Relaxed point defects in NiSi64 (R-3m)

Each is one defect in a periodic cell, named by the atoms that it adds and removes. Nearby atoms may have rearranged, and its site needn't be the most stable one. Unless it was free, the lattice is the bulk crystal's, which may come from another functional.

One interstitial Fe atom (FeNiSi64, charge +2, atomic moments summing to 3.4 μB), loosely relaxed in r2SCAN:
66
Lattice="-7.7048 4.4484 6.3027 -7.7048 -4.4484 -6.3027 0 -8.8968 6.3027" pbc="T T T"
Ni -7.705 -4.406 -5.93
Si -7.705 -6.688 -3.564
Si -9.723 -3.327 -3.48
Si -5.688 -3.326 -3.48
Si -7.705 -4.456 -2.781
Si -7.705 -11.1 -0.478
Si -9.638 -7.782 -0.396
Si -5.772 -7.782 -0.396
Si -11.562 -4.449 -0.373
Si -7.705 -4.429 -0.413
Si -3.849 -4.449 -0.373
Si -13.473 -1.13 -0.42
Si -9.635 -1.104 -0.371
Si -5.775 -1.104 -0.371
Si -1.938 -1.131 -0.419
Si -7.705 -8.891 0.376
Si -9.623 -5.554 0.379
Si -5.788 -5.554 0.379
Si -11.561 -2.225 0.412
Si -7.705 -2.215 0.391
Si -3.85 -2.225 0.412
Fe -7.705 -11.216 1.958
Si -11.564 -8.886 2.731
Si -3.846 -8.886 2.731
Si -9.63 -5.554 2.737
Si -5.781 -5.554 2.737
Si -13.483 -5.548 2.739
Si -1.928 -5.548 2.739
Si -7.705 -2.227 2.744
Si -9.628 1.124 2.741
Si -5.783 1.124 2.741
Si -7.705 -8.883 2.761
Si -11.558 -2.248 2.762
Si -3.852 -2.248 2.762
Si -11.561 -6.664 3.512
Si -3.85 -6.664 3.512
Si -9.62 -3.337 3.543
Si -5.791 -3.337 3.543
Si -7.705 -0.002 3.512
Si -9.662 -9.987 3.578
Si -5.748 -9.987 3.578
Si -7.705 -6.642 3.551
Si -13.489 -3.336 3.553
Si -1.922 -3.336 3.553
Si -11.493 -0.046 3.578
Si -3.917 -0.046 3.577
Si -7.705 -6.67 5.906
Si -11.538 -6.634 5.868
Si -3.872 -6.634 5.868
Si -9.624 -3.335 5.897
Si -5.787 -3.335 5.897
Si -7.705 -0.032 5.861
Si -13.402 -7.77 6.728
Si -9.637 -7.774 6.691
Si -5.773 -7.774 6.691
Si -2.009 -7.77 6.728
Si -11.551 -4.428 6.685
Si -7.705 -4.445 6.685
Si -3.859 -4.428 6.685
Si -9.623 -1.117 6.685
Si -5.787 -1.117 6.685
Si -7.705 2.159 6.689
Si -7.705 -4.472 9.043
Si -9.641 -5.555 9.833
Si -5.769 -5.555 9.833
Si -7.705 -2.238 9.771

One interstitial Fe atom (FeNiSi64, charge +4, atomic moments summing to 2.3 μB), loosely relaxed in r2SCAN:
66
Lattice="-7.7048 4.4484 6.3027 -7.7048 -4.4484 -6.3027 0 -8.8968 6.3027" pbc="T T T"
Ni -7.71 -4.401 -6.04
Si -7.704 -6.676 -3.549
Si -9.718 -3.319 -3.461
Si -5.687 -3.321 -3.454
Si -7.706 -4.459 -2.768
Si -7.709 -11.08 -0.487
Si -9.636 -7.776 -0.391
Si -5.776 -7.777 -0.39
Si -11.559 -4.453 -0.366
Si -3.851 -4.453 -0.365
Si -7.706 -4.424 -0.398
Si -13.457 -1.12 -0.427
Si -9.639 -1.098 -0.37
Si -5.773 -1.098 -0.369
Si -1.955 -1.123 -0.431
Si -7.706 -8.887 0.385
Si -9.622 -5.557 0.385
Si -5.789 -5.557 0.384
Si -11.557 -2.239 0.416
Si -7.706 -2.214 0.393
Si -3.854 -2.24 0.416
Fe -7.692 -11.271 1.91
Si -11.565 -8.882 2.735
Si -3.847 -8.882 2.734
Si -9.629 -5.551 2.747
Si -5.781 -5.551 2.746
Si -13.48 -5.541 2.742
Si -1.93 -5.542 2.743
Si -9.627 1.125 2.745
Si -5.78 1.126 2.746
Si -7.706 -8.895 2.769
Si -11.562 -2.246 2.771
Si -7.705 -2.221 2.75
Si -3.848 -2.245 2.771
Si -11.564 -6.669 3.509
Si -7.705 -6.653 3.545
Si -3.847 -6.669 3.508
Si -9.619 -3.34 3.54
Si -5.792 -3.34 3.54
Si -7.704 -0.003 3.507
Si -9.665 -9.982 3.575
Si -5.747 -9.982 3.576
Si -13.489 -3.342 3.555
Si -1.921 -3.341 3.554
Si -11.487 -0.053 3.579
Si -3.92 -0.051 3.579
Si -7.705 -6.663 5.905
Si -11.546 -6.62 5.87
Si -3.867 -6.618 5.868
Si -9.625 -3.328 5.9
Si -5.786 -3.328 5.899
Si -7.705 -0.016 5.862
Si -9.641 -7.779 6.691
Si -5.77 -7.779 6.691
Si -2.028 -7.8 6.747
Si -11.552 -4.421 6.682
Si -7.705 -4.444 6.672
Si -3.859 -4.421 6.683
Si -9.618 -1.116 6.682
Si -5.792 -1.116 6.681
Si -7.705 2.166 6.702
Si -13.39 -7.795 6.751
Si -7.706 -4.472 9.036
Si -9.641 -5.557 9.816
Si -5.771 -5.556 9.819
Si -7.705 -2.247 9.758

One interstitial Fe atom (FeNiSi64, atomic moments summing to 2.1 μB), relaxed in r2SCAN:
66
Lattice="-7.7048 4.4484 6.3027 -7.7048 -4.4484 -6.3027 0 -8.8968 6.3027" pbc="T T T"
Ni -7.705 -4.439 -5.822
Si -7.706 -6.687 -3.549
Si -9.682 -3.339 -3.527
Si -5.728 -3.34 -3.528
Si -7.705 -4.443 -2.781
Si -7.704 -11.128 -0.454
Si -9.631 -7.795 -0.389
Si -5.78 -7.795 -0.388
Si -11.562 -4.442 -0.384
Si -7.707 -4.438 -0.42
Si -3.849 -4.443 -0.382
Si -13.485 -1.116 -0.417
Si -9.635 -1.114 -0.387
Si -5.776 -1.114 -0.388
Si -1.925 -1.117 -0.416
Si -7.706 -8.908 0.398
Si -9.625 -5.557 0.378
Si -5.787 -5.556 0.376
Si -11.57 -2.212 0.408
Si -7.705 -2.221 0.385
Si -3.841 -2.212 0.408
Fe -7.701 -11.127 1.969
Si -11.556 -8.904 2.738
Si -3.855 -8.904 2.736
Si -13.487 -5.559 2.742
Si -9.632 -5.556 2.736
Si -5.778 -5.557 2.734
Si -1.924 -5.56 2.74
Si -7.706 -2.229 2.74
Si -9.634 1.118 2.738
Si -5.778 1.118 2.738
Si -7.705 -8.874 2.77
Si -11.565 -2.229 2.765
Si -3.846 -2.23 2.764
Si -11.558 -6.672 3.513
Si -3.853 -6.672 3.515
Si -7.705 -6.648 3.545
Si -9.63 -3.334 3.539
Si -5.781 -3.335 3.538
Si -7.706 0.003 3.512
Si -9.635 -9.996 3.56
Si -5.775 -9.997 3.559
Si -13.488 -3.34 3.556
Si -1.923 -3.342 3.555
Si -11.533 -0.009 3.565
Si -3.878 -0.009 3.563
Si -11.535 -6.651 5.869
Si -7.705 -6.673 5.904
Si -3.874 -6.651 5.871
Si -9.629 -3.337 5.898
Si -5.78 -3.337 5.897
Si -7.703 -0.026 5.865
Si -9.633 -7.781 6.683
Si -5.777 -7.781 6.684
Si -13.416 -7.744 6.71
Si -1.994 -7.745 6.713
Si -11.553 -4.441 6.686
Si -7.705 -4.444 6.688
Si -3.858 -4.441 6.687
Si -9.627 -1.112 6.685
Si -5.781 -1.112 6.688
Si -7.705 2.161 6.697
Si -7.707 -4.46 9.047
Si -9.637 -5.559 9.837
Si -5.776 -5.558 9.836
Si -7.706 -2.229 9.812

One interstitial Fe atom (FeNiSi64, charge -2, atomic moments summing to 2.1 μB), loosely relaxed in r2SCAN:
66
Lattice="-7.7048 4.4484 6.3027 -7.7048 -4.4484 -6.3027 0 -8.8968 6.3027" pbc="T T T"
Ni -7.703 -4.414 -5.959
Si -7.705 -6.7 -3.532
Si -9.695 -3.343 -3.537
Si -5.717 -3.341 -3.539
Si -7.705 -4.448 -2.79
Si -7.705 -11.12 -0.46
Si -9.634 -7.797 -0.392
Si -5.776 -7.798 -0.392
Si -7.704 -4.464 -0.426
Si -11.554 -4.44 -0.375
Si -3.858 -4.441 -0.378
Si -13.486 -1.117 -0.427
Si -9.633 -1.12 -0.393
Si -5.778 -1.12 -0.39
Si -1.924 -1.116 -0.428
Si -7.705 -8.897 0.4
Si -9.621 -5.561 0.384
Si -5.788 -5.563 0.387
Si -11.57 -2.199 0.416
Si -7.706 -2.235 0.386
Si -3.839 -2.201 0.415
Fe -7.708 -11.181 2.043
Si -11.559 -8.913 2.73
Si -3.852 -8.913 2.733
Si -9.638 -5.56 2.732
Si -5.775 -5.562 2.734
Si -13.484 -5.55 2.721
Si -1.926 -5.548 2.721
Si -7.703 -2.229 2.745
Si -9.632 1.119 2.735
Si -5.779 1.12 2.735
Si -7.705 -8.887 2.772
Si -11.564 -2.23 2.776
Si -3.846 -2.229 2.774
Si -11.561 -6.67 3.503
Si -3.848 -6.668 3.503
Si -9.632 -3.336 3.541
Si -5.776 -3.338 3.542
Si -7.705 0.017 3.517
Si -9.648 -10.001 3.561
Si -5.762 -10.001 3.564
Si -7.708 -6.649 3.553
Si -13.488 -3.342 3.568
Si -1.924 -3.34 3.568
Si -11.532 0.004 3.572
Si -3.881 0.003 3.575
Si -11.541 -6.672 5.859
Si -7.705 -6.676 5.918
Si -3.868 -6.674 5.86
Si -9.627 -3.331 5.897
Si -5.787 -3.333 5.898
Si -7.705 -0.014 5.879
Si -9.633 -7.787 6.686
Si -5.777 -7.787 6.687
Si -13.429 -7.74 6.71
Si -1.981 -7.742 6.712
Si -11.551 -4.448 6.68
Si -7.708 -4.435 6.706
Si -3.859 -4.448 6.677
Si -9.639 -1.102 6.686
Si -5.773 -1.103 6.686
Si -7.706 2.187 6.724
Si -7.704 -4.45 9.07
Si -9.639 -5.558 9.843
Si -5.769 -5.558 9.844
Si -7.705 -2.191 9.796

One interstitial Fe atom (FeNiSi64, charge -1, atomic moments summing to 1.8 μB), loosely relaxed in r2SCAN:
66
Lattice="-7.7048 4.4484 6.3027 -7.7048 -4.4484 -6.3027 0 -8.8968 6.3027" pbc="T T T"
Ni -7.702 -4.427 -5.886
Si -7.706 -6.69 -3.544
Si -9.697 -3.331 -3.538
Si -5.714 -3.331 -3.538
Si -7.704 -4.445 -2.784
Si -7.705 -11.131 -0.453
Si -9.633 -7.798 -0.394
Si -5.778 -7.797 -0.393
Si -7.706 -4.454 -0.423
Si -11.552 -4.443 -0.381
Si -3.858 -4.444 -0.383
Si -13.488 -1.12 -0.426
Si -9.634 -1.118 -0.392
Si -5.777 -1.116 -0.39
Si -1.923 -1.12 -0.426
Si -7.705 -8.903 0.398
Si -9.62 -5.563 0.382
Si -5.791 -5.563 0.382
Si -11.571 -2.207 0.413
Si -7.705 -2.23 0.383
Si -3.839 -2.208 0.412
Fe -7.708 -11.171 2.051
Si -11.558 -8.903 2.73
Si -3.852 -8.903 2.731
Si -13.486 -5.552 2.729
Si -9.632 -5.557 2.732
Si -5.78 -5.56 2.733
Si -1.924 -5.552 2.73
Si -7.704 -2.228 2.74
Si -9.635 1.121 2.736
Si -5.775 1.122 2.736
Si -7.705 -8.879 2.769
Si -11.565 -2.233 2.77
Si -3.846 -2.231 2.768
Si -11.559 -6.665 3.504
Si -3.852 -6.665 3.506
Si -9.631 -3.336 3.542
Si -5.779 -3.337 3.54
Si -7.705 0.012 3.518
Si -9.647 -9.992 3.56
Si -5.763 -9.992 3.562
Si -7.707 -6.649 3.555
Si -13.49 -3.34 3.561
Si -1.922 -3.339 3.56
Si -11.536 -0.006 3.566
Si -3.875 -0.006 3.568
Si -11.54 -6.664 5.861
Si -7.706 -6.676 5.917
Si -3.869 -6.663 5.862
Si -9.627 -3.333 5.899
Si -5.785 -3.334 5.897
Si -7.705 -0.024 5.875
Si -9.637 -7.787 6.685
Si -5.774 -7.785 6.686
Si -13.421 -7.747 6.706
Si -1.989 -7.747 6.706
Si -11.552 -4.446 6.679
Si -7.706 -4.439 6.702
Si -3.859 -4.445 6.678
Si -9.636 -1.106 6.689
Si -5.774 -1.107 6.688
Si -7.706 2.172 6.71
Si -7.705 -4.453 9.064
Si -9.639 -5.557 9.84
Si -5.771 -5.556 9.841
Si -7.705 -2.206 9.804

One interstitial Fe atom (FeNiSi64, charge +1, atomic moments summing to 2.8 μB), relaxed in r2SCAN:
66
Lattice="-7.7048 4.4484 6.3027 -7.7048 -4.4484 -6.3027 0 -8.8968 6.3027" pbc="T T T"
Si -7.698 -6.676 -3.537
Si -9.632 -3.363 -3.501
Si -5.76 -3.348 -3.534
Si -7.683 -4.453 -2.749
Si -7.69 -11.044 -0.415
Si -9.655 -7.777 -0.396
Si -5.77 -7.746 -0.389
Si -11.556 -4.452 -0.38
Si -7.704 -4.446 -0.391
Si -3.846 -4.449 -0.386
Si -1.981 -1.189 -0.43
Si -13.423 -1.146 -0.417
Si -5.776 -1.114 -0.384
Si -9.654 -1.095 -0.347
Si -7.67 -8.853 0.445
Si -9.626 -5.553 0.411
Si -5.777 -5.534 0.416
Si -11.549 -2.242 0.445
Si -7.711 -2.217 0.388
Si -3.88 -2.244 0.444
Fe -9.664 -10.039 1.147
Si -11.539 -8.905 2.708
Si -3.852 -8.902 2.743
Si -1.924 -5.559 2.736
Si -7.715 -2.221 2.748
Si -9.634 1.1 2.744
Si -5.778 1.094 2.747
Si -7.673 -8.892 2.821
Si -13.481 -5.558 2.754
Si -9.625 -5.552 2.764
Si -5.772 -5.562 2.774
Si -11.554 -2.226 2.799
Si -3.845 -2.23 2.797
Si -11.548 -6.677 3.522
Si -3.834 -6.674 3.535
Si -5.791 -3.331 3.543
Si -1.911 -3.349 3.55
Si -7.707 0.003 3.529
Si -9.601 -10.028 3.601
Si -5.75 -10.029 3.563
Si -7.705 -6.649 3.568
Si -13.486 -3.338 3.559
Si -9.623 -3.334 3.563
Si -11.549 0.004 3.563
Si -3.866 0 3.568
Si -11.571 -6.676 5.882
Si -7.698 -6.667 5.925
Si -3.853 -6.663 5.895
Si -9.647 -3.334 5.919
Si -5.866 -3.293 5.898
Si -7.711 0.011 5.881
Si -3.929 -4.402 6.624
Si -13.467 -7.784 6.723
Si -9.64 -7.762 6.694
Si -5.768 -7.785 6.701
Si -1.926 -7.836 6.73
Si -11.574 -4.452 6.689
Si -7.734 -4.449 6.731
Si -9.626 -1.104 6.688
Si -5.789 -1.082 6.704
Si -7.698 2.214 6.716
Si -7.692 -4.453 9.098
Si -9.641 -5.575 9.828
Si -5.739 -5.584 9.829
Si -7.709 -2.203 9.833
Ni -7.718 -4.425 12.247

One interstitial Fe atom (FeNiSi64, charge +3, atomic moments summing to 2.8 μB), loosely relaxed in r2SCAN:
66
Lattice="-7.7048 4.4484 6.3027 -7.7048 -4.4484 -6.3027 0 -8.8968 6.3027" pbc="T T T"
Si -7.706 -6.673 -3.523
Si -9.639 -3.368 -3.48
Si -5.764 -3.348 -3.516
Si -7.688 -4.456 -2.74
Si -1.989 -1.158 -0.46
Si -7.701 -11.059 -0.432
Si -9.619 -7.78 -0.391
Si -5.72 -7.729 -0.411
Si -11.557 -4.465 -0.38
Si -3.848 -4.456 -0.389
Si -7.706 -4.449 -0.389
Si -13.402 -1.125 -0.434
Si -5.766 -1.111 -0.388
Si -9.638 -1.084 -0.346
Si -7.621 -8.868 0.422
Si -9.624 -5.559 0.418
Si -5.781 -5.533 0.42
Si -11.542 -2.261 0.441
Si -3.864 -2.255 0.446
Si -7.699 -2.229 0.399
Fe -9.637 -9.999 1.131
Si -11.561 -8.888 2.732
Si -3.864 -8.898 2.737
Si -13.489 -5.558 2.75
Si -1.929 -5.556 2.727
Si -5.777 1.095 2.75
Si -7.683 -8.886 2.801
Si -5.779 -5.563 2.772
Si -9.628 -5.54 2.764
Si -11.554 -2.215 2.792
Si -7.714 -2.214 2.756
Si -3.844 -2.223 2.795
Si -9.641 1.099 2.75
Si -11.553 -6.665 3.519
Si -3.837 -6.677 3.516
Si -13.487 -3.347 3.545
Si -5.786 -3.339 3.538
Si -7.709 0.006 3.522
Si -9.635 -10.031 3.591
Si -5.764 -10.027 3.559
Si -7.717 -6.654 3.56
Si -1.921 -3.36 3.558
Si -9.626 -3.331 3.562
Si -11.551 0.001 3.567
Si -3.876 -0.008 3.576
Si -11.574 -6.658 5.872
Si -7.705 -6.67 5.915
Si -3.877 -6.662 5.867
Si -9.623 -3.324 5.91
Si -5.847 -3.285 5.889
Si -7.716 0.012 5.869
Si -3.923 -4.431 6.642
Si -13.441 -7.805 6.749
Si -9.65 -7.764 6.704
Si -5.779 -7.798 6.708
Si -11.548 -4.451 6.691
Si -7.716 -4.458 6.719
Si -9.625 -1.102 6.685
Si -5.795 -1.081 6.705
Si -7.693 2.203 6.736
Si -1.97 -7.831 6.761
Si -7.701 -4.449 9.076
Si -9.649 -5.571 9.803
Si -5.76 -5.583 9.819
Si -7.72 -2.211 9.824
Ni -7.716 -4.437 12.399
